Relaxed structures: Zn0.1875Cd0.8125Se/Cd0.8125Mg0.1875S on InP(001)

Each layer is strained to the substrate's lattice, and an alloy is one quasirandom cell.

A superlattice of the two layers (Cd39Mg5S24Se24Zn4), relaxed in r2SCAN:
96
Lattice="8.3226 0 0 0 8.3226 0 0 0 35.8389" pbc="T T T"
Cd 8.308 4.173 0.718
Zn 8.301 8.302 0.717
Cd 4.171 4.18 0.794
Cd 4.164 8.307 0.816
Se 1.929 8.306 2.22
Se 2.048 4.168 2.331
Se 6.38 8.317 2.25
Se 6.271 4.162 2.361
Cd 1.988 2.042 3.873
Cd 6.327 2.044 3.906
Cd 1.989 6.273 3.899
Cd 6.33 6.274 3.913
Se 4.15 2.07 5.37
Se 4.156 6.25 5.381
Se 0.007 2.077 5.628
Se 0.004 6.242 5.64
Zn 0.005 0.002 6.974
Cd 4.161 0.002 6.976
Zn 0.005 4.156 6.983
Cd 4.161 4.157 6.972
Se 1.968 0 8.426
Se 6.358 0.001 8.421
Se 6.362 4.161 8.445
Se 1.965 4.161 8.45
Cd 2.004 2.066 10.049
Cd 6.323 2.066 10.047
Cd 6.324 6.257 10.048
Cd 2.004 6.257 10.051
Se 4.164 2.083 11.544
Se 4.164 6.242 11.548
Se 0.003 1.972 11.76
Se 0.003 6.359 11.765
Zn 0.007 0.008 13.233
Cd 4.161 0.004 13.158
Cd 0.006 4.163 13.219
Cd 4.16 4.16 13.152
Se 1.997 0.012 14.678
Se 6.332 0.008 14.667
Se 2.106 4.154 14.788
Se 6.221 4.161 14.776
Cd 6.243 2.051 16.337
Cd 2.086 6.278 16.331
Cd 6.243 6.279 16.324
Cd 2.085 2.049 16.363
Se 4.167 6.204 17.939
Se 0 6.264 17.926
Se 4.175 2.119 17.968
Se 8.314 2.067 17.955
Mg 4.177 4.173 19.491
Cd 8.304 4.177 19.523
Cd 4.181 8.311 19.504
Cd 8.306 8.314 19.569
S 2.149 4.168 20.864
S 6.171 4.234 20.925
S 2.101 8.32 20.966
S 6.225 8.265 21.024
Cd 2.108 2.113 22.363
Cd 6.218 2.116 22.352
Cd 2.11 6.213 22.383
Mg 6.224 6.221 22.372
S 8.267 6.233 23.724
S 0 2.088 23.773
S 4.164 2.144 23.849
S 4.229 6.174 23.797
Mg 4.166 4.172 25.207
Cd 8.317 4.175 25.22
Cd 4.169 8.306 25.191
Cd 8.318 8.308 25.204
S 2.143 4.165 26.578
S 6.176 4.16 26.589
S 2.089 8.319 26.653
S 6.236 8.321 26.667
Cd 2.109 2.107 28.082
Cd 6.214 2.106 28.083
Cd 2.109 6.216 28.08
Cd 6.212 6.213 28.081
S 8.319 2.102 29.5
S 8.321 6.22 29.484
S 4.165 2.16 29.592
S 4.16 6.157 29.579
Cd 4.174 8.315 30.925
Cd 8.305 8.316 30.912
Mg 4.171 4.165 31.009
Cd 8.307 4.168 30.979
S 2.072 8.319 32.34
S 2.12 4.162 32.363
S 6.198 4.225 32.411
S 6.245 8.261 32.392
Cd 2.059 2.064 33.8
Cd 6.249 2.068 33.78
Cd 2.065 6.257 33.814
Mg 6.25 6.26 33.793
S 4.159 2.078 35.217
S 4.224 6.248 35.159
S 8.256 6.357 35.215
S 8.311 1.958 35.271
